Relaxed point defects in Mg2In2O5 (Pbam)

Each is one defect in a periodic cell, named by the atoms that it adds and removes. Nearby atoms may have rearranged, and its site needn't be the most stable one. Unless it was free, the lattice is the bulk crystal's, which may come from another functional.

O in place of one In atom (In23Mg24O61, charge -1), loosely relaxed in r2SCAN:
108
Lattice="0 0 9.0402 10.08 0 0 0 13.0445 0" pbc="T T T"
In 7.705 1.773 0.029
Mg 4.844 2.666 0.018
Mg 9.88 3.796 0.043
In 7.503 8.164 0.017
O 4.126 8.525 0.001
Mg 5.034 6.636 0.057
O 5.762 4.567 0.229
O 8.675 0.398 1.5
In 2.27 1.535 1.503
O 6.042 1.767 1.5
O 8.668 3.042 1.502
O 3.48 3.319 1.502
O 6.573 4.437 1.499
O 1.031 4.712 1.499
O 3.606 6.083 1.5
Mg 9.937 6.464 1.498
O 6.361 7.119 1.495
In 2.677 8.075 1.503
O 9.094 8.377 1.498
O 6.602 9.731 1.501
O 1.525 9.895 1.498
O 4.017 11.212 1.5
In 7.786 11.483 1.497
O 1.407 12.585 1.501
Mg 5.054 13.002 1.501
O 5.782 4.569 2.748
Mg 5.034 6.64 2.937
O 3.791 0.826 3.008
In 7.706 1.772 2.97
O 0.876 1.973 3.026
Mg 4.844 2.665 2.982
Mg 9.883 3.795 2.957
In 2.61 4.808 3.004
O 1.254 7.396 3.022
In 7.506 8.155 2.978
O 4.129 8.525 2.998
Mg 0.147 9.314 3.009
Mg 5.214 10.246 3.004
O 9.225 11.092 3.022
In 2.435 11.317 3.01
O 6.267 12.167 3.02
Mg 10.074 13.041 3.011
O 8.921 5.76 3.105
In 7.427 5.04 4.402
O 8.664 0.478 4.512
In 2.307 1.552 4.514
O 6.072 1.852 4.489
O 8.539 3.207 4.512
O 3.545 3.345 4.505
O 1.058 4.688 4.527
O 3.671 6.056 4.499
Mg 0.028 6.541 4.52
O 6.42 6.95 4.492
In 2.737 8.074 4.514
O 9.066 8.383 4.524
O 6.583 9.675 4.519
O 1.536 9.881 4.522
O 4.02 11.215 4.521
In 7.766 11.497 4.513
O 1.41 12.592 4.517
Mg 5.054 13.036 4.515
Mg 10.069 0.01 6.02
O 3.812 0.865 6.019
In 7.667 1.764 6.019
O 0.868 1.971 6.02
Mg 4.927 2.801 6.02
Mg 9.936 3.774 6.021
O 6.022 4.554 6.019
In 2.633 4.805 6.018
O 8.853 5.712 6.019
Mg 5.066 6.5 6.018
O 1.266 7.37 6.017
In 7.472 8.228 6.016
O 4.181 8.468 6.018
Mg 0.135 9.337 6.019
Mg 5.194 10.247 6.021
O 9.21 11.112 6.021
In 2.427 11.325 6.019
O 6.273 12.189 6.022
O 8.664 0.478 7.528
In 2.306 1.553 7.523
O 8.537 3.206 7.526
O 3.544 3.345 7.534
O 1.06 4.687 7.512
O 3.67 6.056 7.54
Mg 0.026 6.54 7.516
O 6.421 6.952 7.54
In 2.736 8.074 7.519
O 9.065 8.382 7.511
O 6.582 9.674 7.523
O 1.536 9.882 7.516
O 4.019 11.215 7.52
In 7.766 11.497 7.531
O 1.41 12.592 7.524
Mg 5.052 13.037 7.525
O 6.072 1.851 7.55
In 7.423 5.038 7.644
O 8.925 5.752 8.933
O 3.791 0.83 9.034
O 0.879 1.974 9.016
In 2.615 4.802 9.036
O 1.253 7.4 9.016
Mg 0.146 9.312 9.028
Mg 5.213 10.248 9.039
O 9.226 11.091 9.017
In 2.434 11.32 9.032
O 6.264 12.169 9.021
Mg 10.074 13.042 9.031

O in place of one In atom (In23Mg24O61, charge -3), loosely relaxed in r2SCAN:
108
Lattice="0 0 9.0402 10.08 0 0 0 13.0445 0" pbc="T T T"
O 3.811 0.815 0.005
In 7.622 1.764 0.012
O 0.87 1.858 0.026
Mg 4.704 2.951 -0.001
O 5.945 4.521 0.007
O 8.668 5.937 0.026
O 1.177 7.568 0.027
In 7.475 8.104 0.015
Mg 0.152 9.333 0.017
Mg 5.208 10.194 0.005
O 9.24 11.112 0.009
In 2.456 11.3 0.006
O 6.309 12.189 0.009
Mg 0.011 13.029 0.011
Mg 0.024 3.629 0.246
O 8.673 0.457 1.511
In 2.337 1.533 1.525
O 6.063 1.8 1.539
O 8.521 3.18 1.546
In 7.343 5.015 1.526
Mg 0.036 6.53 1.499
O 6.39 6.977 1.535
In 2.732 8.03 1.506
O 9.067 8.412 1.527
O 6.593 9.682 1.513
O 1.572 9.904 1.541
O 4.065 11.201 1.496
In 7.785 11.466 1.512
O 1.426 12.576 1.514
Mg 5.053 13.03 1.503
O 3.673 6.128 1.612
O 3.549 3.224 1.651
O 0.787 4.69 1.762
In 2.582 4.793 2.799
O 3.779 0.682 3.036
In 7.648 1.694 3.018
O 0.86 1.888 3.038
Mg 4.908 2.797 3.033
O 5.948 4.527 3.031
Mg 5.001 6.552 3.018
O 1.205 7.428 3.031
In 7.525 8.145 3.023
O 4.141 8.543 3.031
Mg 0.175 9.318 3.024
Mg 5.222 10.223 3.019
O 9.235 11.105 3.019
In 2.487 11.332 3.023
O 6.312 12.179 3.022
Mg 0.023 13.018 3.02
Mg 9.965 3.668 3.115
O 8.684 5.897 3.064
O 8.68 0.454 4.532
In 2.342 1.52 4.529
O 6.073 1.78 4.529
O 8.542 3.182 4.538
O 3.553 3.273 4.513
O 1.027 4.652 4.49
In 7.326 5.017 4.536
O 3.629 6.058 4.48
Mg 0.038 6.516 4.547
O 6.388 7.004 4.532
In 2.719 8.059 4.521
O 9.083 8.411 4.534
O 6.609 9.684 4.528
O 1.561 9.904 4.522
O 4.072 11.185 4.528
In 7.797 11.464 4.529
O 1.418 12.571 4.532
Mg 5.058 12.992 4.525
O 3.791 0.696 6.018
In 7.674 1.707 6.047
O 0.864 1.885 6.026
Mg 4.939 2.729 6.011
Mg 9.964 3.627 5.956
O 5.945 4.507 6.03
In 2.827 4.749 6.041
O 8.714 5.859 6.019
Mg 5.031 6.623 6.012
O 1.197 7.484 6.022
In 7.534 8.169 6.041
O 4.136 8.554 6.012
Mg 0.181 9.324 6.04
Mg 5.223 10.231 6.035
O 9.236 11.104 6.042
In 2.489 11.326 6.037
O 6.312 12.174 6.035
Mg 0.027 13.013 6.041
O 0.982 4.832 6.961
O 3.579 3.21 7.372
O 3.712 6.128 7.373
O 8.678 0.459 7.549
In 2.326 1.556 7.548
O 6.09 1.794 7.518
In 7.359 5 7.542
O 6.417 6.977 7.516
In 2.724 8 7.541
O 9.071 8.411 7.549
O 6.595 9.683 7.542
O 1.577 9.901 7.529
In 7.784 11.471 7.548
O 1.431 12.585 7.545
O 8.593 3.207 7.556
Mg 0.055 6.552 7.603
O 4.068 11.205 7.556
Mg 5.053 13.029 7.553
O 1.147 4.912 8.434
Mg 4.828 6.327 9.025
O 4.148 8.481 9.035

O in place of one In atom (In23Mg24O61, charge -5), loosely relaxed in r2SCAN:
108
Lattice="0 0 9.0402 10.08 0 0 0 13.0445 0" pbc="T T T"
O 3.829 0.854 0
Mg 4.548 2.818 0
Mg 1.072 3.953 0
O 2.926 3.986 0.031
O 5.915 4.401 0
Mg 4.129 5.412 0.002
O 1.164 7.464 -0.001
Mg 5.038 0.009 1.509
O 8.687 0.476 1.484
In 2.298 1.512 1.503
In 7.329 5.053 1.497
Mg 10.066 6.579 1.522
In 2.708 8.051 1.518
O 9.061 8.446 1.505
O 6.579 9.71 1.497
O 1.52 9.91 1.549
O 4.081 11.237 1.509
In 7.773 11.506 1.494
O 1.405 12.57 1.471
O 6.076 1.78 1.552
O 8.426 3.22 1.636
O 6.454 7.02 1.607
O 0.822 4.786 1.734
O 3.646 6.168 1.701
O 3.578 2.991 2.059
In 2.625 4.714 2.878
In 7.681 1.693 2.999
O 0.833 1.911 3.027
Mg 9.933 3.699 3.022
O 5.951 4.61 3.038
O 8.729 5.924 3.049
Mg 5.015 6.599 3.028
O 1.186 7.484 3.03
In 7.537 8.198 3.018
O 4.152 8.548 3.019
Mg 0.193 9.37 3.017
Mg 5.212 10.23 3
O 9.216 11.128 3.007
In 2.518 11.442 3.019
O 6.318 12.197 3.019
Mg 0.026 13.038 3.004
O 3.674 0.458 3.063
Mg 5.06 2.865 3.131
O 8.667 0.465 4.517
In 2.369 1.577 4.509
O 6.06 1.78 4.52
O 8.525 3.215 4.519
O 3.576 3.329 4.541
O 1 4.661 4.515
In 7.38 5.071 4.521
O 3.599 6.076 4.52
Mg 0.056 6.543 4.519
O 6.396 7.036 4.519
In 2.73 8.076 4.518
O 9.097 8.459 4.519
O 6.615 9.698 4.518
O 1.583 9.938 4.519
O 4.106 11.114 4.52
In 7.783 11.483 4.518
O 1.358 12.6 4.518
Mg 5.03 12.952 4.519
Mg 5.056 2.853 5.925
O 3.68 0.473 5.975
In 7.687 1.699 6.037
O 0.843 1.916 6.004
Mg 9.94 3.703 6.015
O 5.953 4.603 6.002
O 8.734 5.921 5.991
Mg 5.015 6.598 6.012
O 1.187 7.484 6.007
In 7.538 8.197 6.019
O 4.151 8.545 6.02
Mg 0.193 9.37 6.021
Mg 5.212 10.229 6.037
O 9.216 11.127 6.029
In 2.517 11.441 6.016
O 6.317 12.191 6.018
Mg 0.028 13.04 6.03
In 2.637 4.707 6.152
O 3.604 3.01 7.04
O 0.839 4.784 7.302
O 3.646 6.162 7.341
O 8.432 3.223 7.404
O 6.455 7.019 7.429
Mg 5.042 0.007 7.53
O 8.692 0.475 7.546
In 2.308 1.512 7.522
O 6.086 1.772 7.485
In 7.329 5.051 7.541
Mg 10.07 6.576 7.516
In 2.708 8.047 7.521
O 9.062 8.445 7.533
O 6.579 9.71 7.54
O 1.52 9.909 7.49
O 4.08 11.239 7.526
In 7.774 11.506 7.542
O 1.409 12.571 7.56
Mg 0.021 0.002 9.035
O 0.858 1.92 9.032
In 7.688 1.935 9.037
O 8.642 5.994 9.038
In 7.401 8.086 9.038
O 3.82 8.936 9.038
Mg 0.113 9.318 9.039
Mg 5.236 10.311 9.039
In 2.486 11.136 9.038
O 9.219 11.117 9.038
O 6.28 12.173 9.039

O in place of one In atom (In23Mg24O61, charge -2, atomic moments summing to 0.9 μB), loosely relaxed in r2SCAN:
108
Lattice="0 0 9.0402 10.08 0 0 0 13.0445 0" pbc="T T T"
In 7.61 1.743 0.014
O 0.835 1.87 0.038
O 5.948 4.533 0
O 8.874 5.665 0.01
In 7.391 8.222 0.005
Mg 0.143 9.309 0.007
Mg 5.163 10.241 0.001
O 9.212 11.096 0.003
In 2.415 11.299 0.003
O 6.281 12.2 0.002
Mg 10.074 13.037 0.013
Mg 10.006 3.668 0.238
Mg 5.031 0.002 1.5
O 8.663 0.45 1.512
In 2.318 1.543 1.526
O 6.063 1.806 1.533
In 7.366 4.997 1.521
Mg 0.022 6.528 1.518
O 6.446 6.97 1.504
In 2.732 8.029 1.49
O 9.046 8.377 1.494
O 6.572 9.693 1.503
O 1.553 9.878 1.511
O 4.037 11.209 1.49
In 7.766 11.486 1.509
O 1.408 12.572 1.516
O 3.552 3.237 1.628
O 8.52 3.166 1.588
O 3.694 6.137 1.601
O 0.828 4.695 1.762
In 2.637 4.787 2.803
O 3.765 0.702 3.03
In 7.652 1.698 3.024
O 0.859 1.906 3.046
Mg 4.918 2.798 3.014
O 5.952 4.549 3.024
Mg 5.027 6.558 3.005
O 1.204 7.431 3.021
In 7.523 8.163 3.015
O 4.154 8.542 3.012
Mg 0.175 9.322 3.011
Mg 5.207 10.24 3.013
O 9.215 11.092 3.015
In 2.468 11.352 3.017
O 6.29 12.182 3.017
Mg 0.011 13.027 3.021
Mg 9.974 3.671 3.147
O 8.736 5.845 3.07
O 8.675 0.456 4.533
In 2.334 1.542 4.538
O 6.075 1.795 4.522
O 3.558 3.297 4.482
In 7.354 5.003 4.538
O 3.651 6.081 4.462
Mg 0.041 6.524 4.534
O 6.437 7.004 4.535
In 2.731 8.07 4.509
O 9.068 8.389 4.54
O 6.593 9.697 4.522
O 1.55 9.899 4.513
O 4.044 11.193 4.523
In 7.776 11.49 4.523
O 1.399 12.586 4.542
Mg 5.037 13.011 4.518
O 8.548 3.18 4.558
O 1.059 4.673 4.594
O 3.786 0.737 6.011
In 7.68 1.725 6.048
O 0.858 1.957 6.044
Mg 4.932 2.737 5.991
Mg 9.931 3.724 6.023
O 5.958 4.525 6.03
In 2.814 4.775 5.988
O 8.87 5.679 6.049
Mg 5.055 6.607 5.997
O 1.192 7.451 6.021
In 7.47 8.28 6.028
O 4.153 8.553 6.004
Mg 0.172 9.331 6.023
Mg 5.186 10.271 6.027
O 9.208 11.094 6.036
In 2.451 11.337 6.032
O 6.283 12.179 6.028
Mg 0.012 13.037 6.041
O 3.549 3.241 7.336
O 1.028 4.841 7.339
O 3.712 6.126 7.344
Mg 5.029 0.006 7.541
O 8.667 0.455 7.543
O 6.078 1.815 7.513
In 7.381 4.98 7.542
O 6.48 6.975 7.507
In 2.726 8.007 7.521
O 9.023 8.407 7.542
O 6.556 9.71 7.539
O 1.551 9.88 7.525
O 4.027 11.219 7.549
In 7.762 11.503 7.541
O 1.406 12.586 7.542
In 2.303 1.556 7.551
O 8.589 3.178 7.588
Mg 10.044 6.639 7.553
O 1.647 4.457 8.544
O 3.797 0.852 9.034
Mg 4.708 2.946 9.017
Mg 4.832 6.304 9.01
O 1.168 7.466 9.032
O 4.152 8.478 9.019

O in place of one In atom (In23Mg24O61, charge -4, atomic moments summing to 0.9 μB), loosely relaxed in r2SCAN:
108
Lattice="0 0 9.0402 10.08 0 0 0 13.0445 0" pbc="T T T"
In 7.768 1.926 -0.001
O 3.09 3.747 0.016
Mg 1.107 3.9 0.002
Mg 4.202 5.354 0.003
O 8.642 5.987 0
O 1.163 7.458 -0.001
In 7.403 8.073 -0.001
Mg 0.105 9.31 -0.001
O 8.684 0.481 1.487
In 2.334 1.498 1.52
O 6.047 1.805 1.52
In 7.338 5.046 1.506
Mg 10.065 6.564 1.513
In 2.71 8.038 1.509
O 9.057 8.432 1.514
O 6.574 9.71 1.503
O 4.069 11.251 1.526
In 7.777 11.503 1.494
O 1.417 12.568 1.483
Mg 5.056 13.04 1.511
O 8.432 3.212 1.634
O 6.459 7.011 1.611
O 1.515 9.896 1.555
O 0.872 4.772 1.694
O 3.638 6.137 1.661
O 3.472 3.165 2.016
Mg 0.015 0.006 3.006
O 3.719 0.584 3.048
In 7.653 1.709 3.002
O 0.833 1.92 3.015
Mg 9.921 3.716 3.003
O 5.933 4.593 3.028
In 2.579 4.817 2.963
O 8.755 5.86 3.045
Mg 5.02 6.588 3.008
O 1.201 7.449 3.033
In 7.516 8.216 3.019
O 4.149 8.538 3.015
Mg 0.178 9.361 3.013
Mg 5.201 10.238 3.001
O 9.213 11.129 3.011
In 2.491 11.421 3.014
O 6.317 12.216 3.017
Mg 4.979 2.854 3.101
O 8.661 0.474 4.518
In 2.33 1.592 4.516
O 6.047 1.807 4.517
O 8.523 3.21 4.519
O 3.554 3.32 4.529
O 0.985 4.684 4.521
In 7.36 5.048 4.519
O 3.599 6.089 4.522
Mg 0.019 6.553 4.521
O 6.402 7.027 4.52
In 2.727 8.099 4.52
O 9.085 8.439 4.52
O 6.6 9.711 4.518
O 1.565 9.932 4.519
O 4.078 11.153 4.518
In 7.777 11.498 4.519
O 1.378 12.609 4.519
Mg 5.027 12.989 4.518
Mg 4.983 2.849 5.936
Mg 0.015 0.007 6.03
O 3.72 0.584 5.989
In 7.658 1.711 6.032
O 0.837 1.924 6.022
Mg 9.921 3.721 6.037
O 5.935 4.591 6.011
O 8.759 5.853 5.996
Mg 5.02 6.588 6.033
O 1.2 7.451 6.007
In 7.515 8.221 6.02
O 4.15 8.538 6.025
Mg 0.178 9.36 6.026
Mg 5.201 10.239 6.036
O 9.214 11.128 6.026
In 2.49 11.42 6.023
O 6.315 12.213 6.02
In 2.59 4.803 6.082
O 3.497 3.161 7.052
O 0.881 4.769 7.348
O 8.433 3.213 7.407
O 3.639 6.135 7.383
O 6.461 7.012 7.426
O 8.686 0.482 7.549
In 2.335 1.498 7.515
O 6.053 1.8 7.514
In 7.339 5.047 7.533
Mg 10.067 6.562 7.527
In 2.71 8.036 7.53
O 9.057 8.431 7.525
O 6.574 9.711 7.535
O 1.515 9.896 7.484
O 4.069 11.25 7.511
In 7.777 11.504 7.543
Mg 5.056 13.038 7.524
O 1.417 12.568 7.553
O 3.841 0.858 9.038
O 0.9 1.911 9.038
Mg 4.806 2.675 9.022
O 5.948 4.381 9.038
O 3.807 8.96 9.039
Mg 5.241 10.313 9.039
In 2.489 11.113 9.038
O 9.223 11.116 9.038
O 6.278 12.168 9.038
Mg 0.038 13.033 9.038

Mg in place of one O atom (In24Mg25O59, charge +2), loosely relaxed in r2SCAN:
108
Lattice="0 0 9.0402 10.08 0 0 0 13.0445 0" pbc="T T T"
Mg 4.91 2.813 0.009
O 5.901 4.573 -0.001
In 2.616 4.778 0.004
O 8.746 5.831 0.016
Mg 5.018 6.535 0.005
O 1.203 7.38 0.005
In 7.493 8.2 0.009
Mg 0.158 9.251 0.006
O 9.123 10.929 0.003
In 7.546 1.568 0.051
Mg 9.756 4.165 0.137
Mg 10.066 12.615 0.083
In 2.179 1.593 1.335
Mg 5.025 0.017 1.527
O 8.734 0.434 1.478
O 6.061 1.853 1.548
O 8.54 3.199 1.49
O 3.476 3.342 1.491
O 0.994 4.738 1.52
In 7.27 4.989 1.542
O 3.611 6.058 1.509
O 6.419 6.994 1.522
In 2.72 8.053 1.52
O 9.05 8.375 1.538
O 6.557 9.695 1.493
O 1.552 9.873 1.503
O 4.072 11.203 1.484
In 7.74 11.47 1.535
O 1.428 12.555 1.474
Mg 10.069 6.601 1.567
Mg 0.016 0.005 3.001
O 3.74 0.834 2.958
In 7.675 1.74 3.01
O 0.856 1.967 2.978
Mg 4.863 2.774 2.993
Mg 9.925 3.754 3.017
O 5.855 4.568 3.032
In 2.625 4.8 3.019
O 8.821 5.657 3.02
Mg 5.015 6.542 3.025
O 1.22 7.395 3.028
In 7.451 8.245 3.019
O 4.154 8.484 3.02
Mg 0.148 9.336 3.021
Mg 5.18 10.234 3.012
O 9.225 11.109 3.004
In 2.463 11.336 3.002
O 6.289 12.217 3.01
Mg 5.043 0.008 4.487
O 8.706 0.456 4.512
In 2.316 1.542 4.464
O 6.04 1.839 4.474
O 3.482 3.334 4.516
O 1.015 4.708 4.521
In 7.314 4.986 4.515
O 3.613 6.057 4.532
Mg 10.067 6.553 4.514
O 6.435 6.993 4.524
In 2.717 8.059 4.521
O 9.045 8.368 4.523
O 6.567 9.718 4.532
O 1.547 9.884 4.523
O 4.052 11.216 4.525
In 7.777 11.492 4.5
O 1.432 12.594 4.517
O 8.521 3.169 4.552
Mg 9.88 3.89 5.923
Mg 0.028 12.899 5.942
O 3.853 0.834 5.989
In 7.582 1.61 5.967
Mg 4.918 2.825 5.982
O 5.906 4.578 6.027
In 2.612 4.781 6.033
O 8.819 5.672 6.041
Mg 5.019 6.528 6.029
O 1.214 7.369 6.03
In 7.454 8.239 6.028
O 4.139 8.468 6.032
Mg 0.145 9.3 6.024
Mg 5.164 10.19 6.016
O 9.209 11.072 6.023
In 2.462 11.278 6.016
O 6.415 12.353 6.029
O 0.9 1.981 6.09
O 6.119 1.867 7.501
O 3.548 3.353 7.503
In 7.307 4.989 7.532
O 3.597 6.047 7.54
Mg 10.063 6.573 7.515
O 6.423 6.993 7.534
In 2.708 8.038 7.533
O 9.047 8.366 7.518
O 6.547 9.705 7.526
O 1.553 9.872 7.537
O 4.082 11.221 7.52
In 7.772 11.443 7.514
O 1.418 12.572 7.547
Mg 5.136 13.029 7.522
O 8.855 0.486 7.577
In 2.587 1.434 7.554
O 8.641 3.184 7.629
O 0.961 4.641 7.581
Mg 0.038 1.97 7.78
O 3.98 0.833 9.03
O 4.128 8.468 9.038
Mg 5.186 10.16 9.038
In 2.509 11.247 9.036
O 6.445 12.37 9.021

Mg in place of one O atom (In24Mg25O59, charge +4), loosely relaxed in r2SCAN:
108
Lattice="0 0 9.0402 10.08 0 0 0 13.0445 0" pbc="T T T"
Mg 0.06 0.013 0.013
O 3.845 0.85 0.05
O 0.921 1.939 0.021
O 6.009 4.492 0.019
O 1.373 7.145 0.022
In 7.516 8.314 0.024
O 4.143 8.539 0.036
Mg 0.153 9.373 0.031
Mg 5.185 10.255 0.034
O 9.219 11.11 0.035
In 2.451 11.315 0.035
O 6.387 12.358 0.039
In 2.534 4.944 0.089
O 8.913 5.462 0.122
Mg 5.051 6.786 0.122
Mg 4.873 2.628 0.165
O 8.741 0.616 1.523
In 2.328 1.55 1.548
O 3.527 3.366 1.536
In 7.313 5.091 1.544
O 3.69 6.08 1.53
O 6.475 7.04 1.527
O 9.094 8.31 1.519
O 6.599 9.74 1.532
O 1.544 9.845 1.518
O 4.063 11.199 1.546
In 7.817 11.512 1.539
O 1.443 12.578 1.538
O 6.193 1.944 1.553
O 1.001 4.579 1.563
Mg 0.039 6.457 1.554
In 2.723 8.068 1.553
Mg 5.017 13.013 1.559
O 3.858 0.885 3.031
O 0.881 1.946 3.043
O 5.938 4.585 3.03
In 2.684 4.785 3.035
O 8.867 5.489 2.985
O 1.262 7.309 3.033
In 7.493 8.305 3.044
O 4.196 8.443 3.039
Mg 0.173 9.31 3.034
Mg 5.167 10.198 3.04
O 9.236 11.089 3.027
In 2.437 11.311 3.037
O 6.406 12.362 3.029
Mg 0.057 0.005 3.056
In 7.538 1.396 3.127
Mg 4.921 2.807 3.062
Mg 5.063 6.535 3.059
Mg 10.052 3.709 3.175
In 2.329 1.52 4.538
O 8.544 3.1 4.467
O 1.051 4.684 4.531
In 7.39 4.932 4.533
Mg 0.048 6.507 4.536
In 2.732 8.075 4.527
O 9.103 8.316 4.538
O 6.603 9.687 4.529
O 1.556 9.854 4.539
O 4.054 11.196 4.516
O 1.446 12.568 4.547
O 8.726 0.401 4.598
O 6.053 1.778 4.574
O 3.523 3.348 4.571
O 3.691 6.077 4.569
O 6.523 6.966 4.551
In 7.821 11.461 4.565
Mg 5.041 12.995 4.55
Mg 4.868 2.556 5.948
Mg 5.065 6.819 5.942
Mg 9.983 3.671 6.023
In 2.579 4.858 5.994
O 8.941 5.599 6.028
O 4.152 8.567 6.046
Mg 0.201 9.303 6.043
Mg 5.221 10.288 6.049
O 3.8 0.801 6.053
In 7.698 1.732 6.057
O 0.922 1.954 6.06
O 6.061 4.39 6.078
O 1.323 7.301 6.055
In 7.549 8.261 6.058
O 9.235 11.007 6.06
In 2.467 11.311 6.051
O 6.295 12.146 6.055
Mg 0.047 13.005 6.056
O 8.716 0.409 7.512
O 6.02 1.816 7.524
Mg 4.968 4.632 7.54
O 1.078 4.669 7.528
O 3.762 6.084 7.54
Mg 0.111 6.517 7.531
In 7.808 11.473 7.538
Mg 5.037 13.009 7.54
In 2.349 1.515 7.561
O 8.581 3.091 7.638
O 3.575 3.368 7.567
In 7.598 4.989 7.558
O 6.478 6.91 7.558
In 2.745 8.107 7.558
O 9.118 8.288 7.584
O 6.611 9.673 7.581
O 1.537 9.849 7.576
O 4.053 11.203 7.583
O 1.45 12.564 7.561
Mg 10.077 3.67 8.92
In 7.516 1.405 8.973

Mg in place of one O atom (In24Mg25O59, charge +3, atomic moments summing to 0.6 μB), relaxed in r2SCAN:
108
Lattice="0 0 9.0402 10.08 0 0 0 13.0445 0" pbc="T T T"
Mg 0.039 0.006 0.014
O 3.815 0.829 0.038
O 0.903 1.944 0.02
O 5.974 4.514 0.017
O 1.393 7.156 0.024
In 7.528 8.27 0.031
O 4.179 8.507 0.037
Mg 0.155 9.384 0.034
Mg 5.206 10.246 0.032
O 9.221 11.114 0.032
In 2.46 11.328 0.034
O 6.363 12.308 0.032
In 2.521 4.954 0.09
O 8.941 5.571 0.066
Mg 5.089 6.728 0.149
Mg 4.852 2.608 0.159
O 8.721 0.558 1.524
In 2.31 1.544 1.547
O 3.507 3.357 1.527
In 7.392 4.909 1.55
O 3.69 6.069 1.539
O 6.536 6.955 1.533
O 9.119 8.336 1.518
O 6.609 9.702 1.53
O 1.561 9.849 1.517
O 4.065 11.192 1.543
In 7.802 11.508 1.537
O 1.434 12.576 1.536
O 6.101 1.851 1.553
O 0.994 4.606 1.567
Mg 0.029 6.484 1.558
In 2.746 8.071 1.554
Mg 5.038 13.012 1.557
O 3.826 0.858 3.035
O 0.865 1.949 3.042
O 5.93 4.564 3.046
In 2.676 4.783 3.037
O 8.884 5.584 3.03
Mg 5.091 6.501 3.048
O 1.276 7.327 3.035
In 7.508 8.258 3.036
O 4.218 8.434 3.041
Mg 0.177 9.32 3.036
Mg 5.192 10.199 3.039
O 9.236 11.089 3.027
In 2.448 11.322 3.037
O 6.379 12.306 3.033
In 7.59 1.523 3.096
Mg 4.909 2.789 3.055
Mg 10.015 3.723 3.148
Mg 0.037 13.039 3.05
In 2.317 1.518 4.536
O 8.551 3.132 4.512
O 1.048 4.681 4.529
In 7.394 4.96 4.535
Mg 0.045 6.515 4.534
In 2.742 8.075 4.525
O 9.112 8.332 4.543
O 6.613 9.682 4.531
O 1.563 9.858 4.545
O 4.054 11.19 4.52
O 1.435 12.567 4.546
Mg 5.053 12.99 4.536
O 8.71 0.423 4.581
O 6.06 1.774 4.557
O 3.517 3.338 4.563
O 3.692 6.072 4.569
O 6.516 6.972 4.56
In 7.81 11.476 4.554
Mg 4.867 2.548 5.937
Mg 5.069 6.807 5.945
O 3.8 0.792 6.05
Mg 9.974 3.681 6.031
In 2.568 4.862 5.994
O 8.937 5.633 6.032
O 4.159 8.561 6.048
Mg 0.199 9.317 6.048
Mg 5.228 10.284 6.048
In 7.688 1.729 6.057
O 0.912 1.953 6.057
O 6.054 4.407 6.072
O 1.334 7.297 6.059
In 7.552 8.274 6.057
O 9.228 11.033 6.06
In 2.469 11.32 6.05
O 6.29 12.149 6.055
Mg 0.031 13.012 6.053
O 8.7 0.435 7.526
O 6.025 1.82 7.536
O 3.569 3.349 7.549
Mg 4.955 4.612 7.53
O 1.076 4.664 7.536
O 3.757 6.069 7.538
Mg 0.101 6.522 7.546
In 7.797 11.491 7.549
In 2.334 1.515 7.557
O 8.583 3.13 7.6
In 7.59 5.022 7.563
O 6.473 6.923 7.55
In 2.76 8.105 7.565
O 9.127 8.309 7.58
O 6.622 9.67 7.578
O 1.546 9.849 7.578
O 4.052 11.195 7.578
O 1.439 12.564 7.559
Mg 5.049 13.006 7.55
In 7.567 1.535 9.004
Mg 10.036 3.686 8.961
